Computed properties of FrCsAgScCl6 (F-43m)

FrCsAgScCl6 was built from Fr2AgInCl6 (Fm-3m; itself a constructed crystal) by replacing 50% of the Fr by Cs in an ordered pattern, then replacing In by Sc.

We optimised the atoms and lattice with plane-wave r2SCAN in our DFT code, keeping the symmetry. We then ran the hybrid HSE06 (our DFT code) on the result. For comparison we relaxed it with PBEsol (VASP) and r2SCAN+rVV10+SOC (our DFT code).

Computing times, on virtual CPUs of a shared AMD EPYC server
Method | k-points | One run
r2SCAN (our DFT code) | 4×4×4 | 37 s on 1 CPU
PBEsol (VASP) | 4×4×4 | not given
r2SCAN+rVV10+SOC (our DFT code) | 4×4×4 | 44 s on 2 CPUs
HSE06 (our DFT code) | 2×2×2 | 46 s on 1 CPU
N12-SX (VASP) | 2×2×2 | not given
HSE06+BSE (VASP) | 4×4×4 | not given
One run is the wall time to compute the 10-atom cell from scratch, at fixed geometry with those k-points, plus any analysis of its bands, orbitals and charges, which differs between methods. The time of a method with +BSE in its name includes its semilocal bands and screening, but not the run whose gap it borrows.

Property | r2SCAN | HSE06 | PBEsol | r2SCAN+rVV10+SOC
Band gap (eV) | 3.67 | 4.92 | 3.17 | 3.57
Formation energy (eV/atom) | −2.099 | n/a | −1.829 | −2.166
Volume per atom (Å³) | 28.96 | n/a | 27.68 | 28.16
Mean static permittivity | 8.6 | n/a | 9.8 | n/a
Bulk modulus (GPa) | n/a | n/a | 32 | n/a
Harmonic-mean hole mass (m_e) | 0.97 | n/a | 0.85 | 0.96

In r2SCAN the gap is nearly direct; the valence edge is mainly Ag d and Cl p; the conduction edge is mainly Sc d. Excitons were added by the Bethe-Salpeter equation (HSE06+BSE, in VASP), on r2SCAN bands moved rigidly to the gap of HSE06. In tests, such excitons' binding energies lay 10 to 90% above those of published calculations. The ions are held still. In a polar crystal their screening weakens the real binding, at times severalfold if it is well under 1 eV. The equation's k-mesh and limited bands can put its refractive index 5% off, or 10% near the absorption edge. HSE06's gap is often 1 to 3 eV too narrow in a wide-gap crystal, and about 1 eV in a thin film, which puts the excitons too low by as much, and an index up to 15% too high. In HSE06+BSE, the lowest direct exciton's binding energy is 1.11 eV, the lowest bright exciton's energy is 3.92 eV and the mean refractive index at 589 nm is 1.91. The binding energy counts from the smallest direct gap, and that exciton is dark or weak.

At 0 K, r2SCAN finds no imaginary vibration at the zone centre.

data_FrCsAgScCl6
_symmetry_space_group_name_H-M 'F-43m'
_symmetry_Int_Tables_number 216
_cell_length_a 10.502
_cell_length_b 10.502
_cell_length_c 10.502
_cell_angle_alpha 90
_cell_angle_beta 90
_cell_angle_gamma 90
loop_
_atom_site_label
_atom_site_fract_x
_atom_site_fract_y
_atom_site_fract_z
Cl1 0 0 0.2619
Ag1 0 0 0
Sc1 0 0 0.5
Cs1 0.25 0.25 0.75
Fr1 0.25 0.25 0.25

Sc has 6 Cl at 2.50 Å; Ag has 6 Cl at 2.75 Å.